Relaxed structures: P21/m ZrS3(001) on R-3m Bi2Se3(0001)

4 cells of ZrS3(001) on 5 of Bi2Se3(0001), with [010] along [10-10]; the film is strained by +0.8% and −1.2% in the plane and +0.5% along its normal. The learned potential PET-MAD placed the film on the substrate, for up to three pairs of terminations. DFT then relaxed up to 6 Å on each side of the interface, with the rest of the substrate held and the rest of the film rigid, and the same atoms of each slab alone.

The strained slab of P21/m ZrS3(001) alone (72 S and 24 Zr atoms), relaxed in r2SCAN+rVV10:
96
Lattice="0 7.1838 0 -10.3689 -3.5919 0 0 0 38.4" pbc="T T F"
S -10.131 -2.983 7.247
S -10.131 0.609 7.247
S -7.018 0.612 7.25
S -4.947 0.61 7.246
S -4.947 4.201 7.246
S -1.834 0.612 7.251
S -7.018 4.204 7.25
S -1.834 4.204 7.25
Zr -5.981 -1.185 8.83
Zr -5.981 2.407 8.83
Zr -0.796 2.407 8.83
Zr -0.796 5.998 8.83
S -8.573 -1.185 9.711
S -8.574 2.407 9.711
S -3.389 2.407 9.711
S -3.389 5.999 9.711
S -5.981 0.611 10.709
S -0.796 0.611 10.709
S -5.981 4.203 10.709
S -0.796 4.202 10.709
Zr -8.574 0.61 11.589
Zr -3.389 0.61 11.589
Zr -8.574 4.202 11.589
Zr -3.389 4.202 11.589
S -9.604 -1.174 13.176
S -7.537 -1.193 13.168
S -4.42 -1.174 13.176
S -9.604 2.418 13.176
S -7.537 2.399 13.168
S -4.42 2.418 13.176
S -2.352 2.399 13.168
S -2.352 5.991 13.168
S -8.2 0.615 16.246
S -6.133 0.602 16.227
S -3.015 0.615 16.246
S -0.949 0.602 16.227
S -8.2 4.207 16.246
S -6.133 4.194 16.227
S -3.015 4.207 16.246
S -0.949 4.194 16.227
Zr -7.16 -1.188 17.82
Zr -7.16 2.404 17.82
Zr -1.975 2.404 17.82
Zr -1.975 5.996 17.82
S -9.752 -1.186 18.702
S -4.567 -1.186 18.702
S -9.752 2.406 18.702
S -4.567 2.406 18.702
S -7.158 0.609 19.698
S -1.973 0.609 19.698
S -7.158 4.201 19.698
S -1.973 4.201 19.698
Zr -9.749 -2.982 20.581
Zr -9.749 0.61 20.581
Zr -4.564 0.61 20.581
Zr -4.564 4.202 20.581
S -8.712 -1.193 22.16
S -5.595 -1.174 22.168
S -3.527 -1.193 22.16
S -8.712 2.399 22.16
S -5.595 2.418 22.168
S -3.527 2.399 22.16
S -0.41 2.418 22.168
S -0.41 6.01 22.168
S -9.375 -2.977 25.238
S -9.375 0.615 25.238
S -7.308 0.602 25.219
S -4.191 0.615 25.238
S -2.124 0.602 25.219
S -7.308 4.194 25.219
S -4.191 4.207 25.238
S -2.124 4.194 25.219
Zr -8.335 -1.188 26.812
Zr -8.335 2.404 26.812
Zr -3.15 2.404 26.812
Zr -3.15 5.996 26.812
S -5.74 -1.19 27.703
S -5.74 2.402 27.703
S -0.556 2.402 27.703
S -0.556 5.994 27.703
S -8.334 0.608 28.682
S -3.149 0.608 28.682
S -8.334 4.2 28.682
S -3.149 4.2 28.682
Zr -5.74 0.607 29.578
Zr -0.556 0.608 29.578
Zr -5.74 4.199 29.578
Zr -0.556 4.199 29.578
S -9.896 -1.195 31.169
S -6.779 -1.184 31.162
S -4.711 -1.195 31.169
S -9.896 2.397 31.169
S -6.779 2.408 31.162
S -4.711 2.397 31.169
S -1.594 2.408 31.162
S -1.594 5.999 31.162
